Relaxed surfaces of HfMgN2 (I41/amd)

Miller indices refer to the conventional cell with roughly a = 4.5 Å, c = 9.0 Å. A slab's termination, or an adsorbate's site, needn't be the most stable one. Unless it was free, the lattice is the bulk crystal's, which may come from another functional.

A (001) slab (6 Hf, 6 Mg and 12 N atoms), relaxed in r2SCAN+rVV10:
24
Lattice="4.4119 0 0 0 4.4119 0 0 0 26.564" pbc="T T F"
N 0 0 7.48
Mg 2.206 0 7.607
Hf 0 2.206 7.624
N 2.206 2.206 7.707
N 0 2.206 9.714
Mg 0 0 9.817
Hf 2.206 2.206 9.855
N 2.206 0 9.969
Hf 2.206 0 12.134
N 2.206 2.206 12.055
N 0 0 12.226
Mg 0 2.206 12.17
N 2.206 0 14.338
Hf 0 0 14.43
Mg 2.206 2.206 14.394
N 0 2.206 14.509
N 0 0 16.595
Mg 2.206 0 16.747
Hf 0 2.206 16.709
N 2.206 2.206 16.85
N 0 2.206 18.857
Hf 2.206 2.206 18.94
Mg 0 0 18.957
N 2.206 0 19.084

A (100) slab (10 Hf, 10 Mg and 20 N atoms), relaxed in r2SCAN+rVV10:
40
Lattice="4.4119 0 0 0 9.1086 0 0 0 23.8238" pbc="T T F"
N 2.206 0.089 7.48
N 0 2.188 7.48
Mg 0 4.576 7.507
Mg 2.206 6.81 7.507
Hf 2.206 2.305 7.594
N 2.206 4.446 7.554
N 0 6.94 7.554
Hf 0 9.081 7.594
Mg 0 2.296 9.709
N 2.206 2.338 9.682
N 0 4.648 9.741
Hf 2.206 4.587 9.692
N 2.206 6.738 9.741
Hf 0 6.799 9.692
N 0 9.048 9.682
Mg 2.206 9.09 9.709
N 2.206 0.082 11.912
N 0 2.195 11.912
Hf 2.206 2.288 11.912
N 2.206 4.425 11.912
Mg 0 4.542 11.912
Mg 2.206 6.843 11.912
N 0 6.96 11.912
Hf 0 9.098 11.912
Mg 0 2.296 14.114
N 2.206 2.338 14.142
N 0 4.648 14.083
Hf 2.206 4.587 14.132
N 2.206 6.738 14.083
Hf 0 6.799 14.132
N 0 9.048 14.142
Mg 2.206 9.09 14.114
Hf 2.206 2.305 16.23
Hf 0 9.081 16.23
N 2.206 0.089 16.343
N 0 2.188 16.343
N 2.206 4.446 16.27
Mg 0 4.576 16.317
Mg 2.206 6.81 16.317
N 0 6.94 16.27

A (001) slab (10 Hf, 10 Mg and 20 N atoms), relaxed in r2SCAN+rVV10 with the first 16 atoms held:
40
Lattice="4.4119 0 0 0 4.4119 0 0 0 35.6726" pbc="T T F"
N 2.206 0 14.331
Hf 0 0 14.421
Mg 2.206 2.206 14.421
N 0 2.206 14.51
N 0 0 16.609
Mg 2.206 0 16.698
Hf 0 2.206 16.698
N 2.206 2.206 16.787
N 0 2.206 18.886
Mg 0 0 18.975
Hf 2.206 2.206 18.975
N 2.206 0 19.064
N 2.206 2.206 21.163
N 0 0 21.341
Hf 2.206 0 21.252
Mg 0 2.206 21.252
N 0 0 7.478
Mg 2.206 0 7.604
Hf 0 2.206 7.623
N 2.206 2.206 7.705
N 0 2.206 9.714
Mg 0 0 9.813
Hf 2.206 2.206 9.854
N 2.206 0 9.966
N 2.206 2.206 12.05
Hf 2.206 0 12.131
N 0 0 12.23
Mg 0 2.206 12.171
N 2.206 0 23.442
Hf 0 0 23.541
Mg 2.206 2.206 23.502
N 0 2.206 23.623
N 0 0 25.707
Hf 0 2.206 25.819
Mg 2.206 0 25.86
N 2.206 2.206 25.959
N 0 2.206 27.968
Hf 2.206 2.206 28.05
Mg 0 0 28.069
N 2.206 0 28.194

A (100) slab (16 Hf, 16 Mg and 32 N atoms), relaxed in r2SCAN+rVV10 with the first 16 atoms held:
64
Lattice="4.4119 0 0 0 9.1086 0 0 0 30.4416" pbc="T T F"
Mg 2.206 0 14.118
Mg 0 2.277 14.118
N 2.206 2.366 14.118
N 0 4.643 14.118
Hf 2.206 4.554 14.118
N 2.206 6.742 14.118
Hf 0 6.831 14.118
N 0 9.02 14.118
Hf 0 0 16.324
N 2.206 0.089 16.324
N 0 2.188 16.324
Hf 2.206 2.277 16.324
N 2.206 4.465 16.324
Mg 0 4.554 16.324
Mg 2.206 6.831 16.324
N 0 6.921 16.324
N 2.206 0.089 7.478
N 0 2.188 7.478
Mg 0 4.575 7.505
Mg 2.206 6.81 7.505
Hf 2.206 2.305 7.591
N 2.206 4.449 7.554
N 0 6.937 7.554
Hf 0 9.08 7.591
Mg 0 2.294 9.709
N 2.206 2.345 9.676
N 0 4.647 9.746
Hf 2.206 4.585 9.689
N 2.206 6.739 9.746
Hf 0 6.8 9.689
N 0 9.041 9.676
Mg 2.206 9.092 9.709
N 2.206 0.087 11.906
N 0 2.191 11.906
Hf 2.206 2.284 11.922
N 2.206 4.444 11.928
Mg 0 4.55 11.918
Mg 2.206 6.836 11.918
N 0 6.942 11.928
Hf 0 9.101 11.922
Mg 0 2.282 18.523
N 2.206 2.387 18.513
Hf 2.206 4.547 18.519
N 0 4.641 18.536
N 2.206 6.745 18.536
Hf 0 6.839 18.519
N 0 8.999 18.513
Mg 2.206 9.104 18.523
N 2.206 0.092 20.696
N 0 2.185 20.696
Mg 0 4.538 20.732
Mg 2.206 6.848 20.732
Hf 0 0.031 20.752
Hf 2.206 2.246 20.752
N 2.206 4.487 20.766
N 0 6.899 20.766
Mg 2.206 0.021 22.936
Mg 0 2.256 22.936
N 2.206 2.383 22.888
Hf 2.206 4.526 22.851
Hf 0 6.86 22.851
N 0 9.003 22.888
N 0 4.643 22.964
N 2.206 6.743 22.964
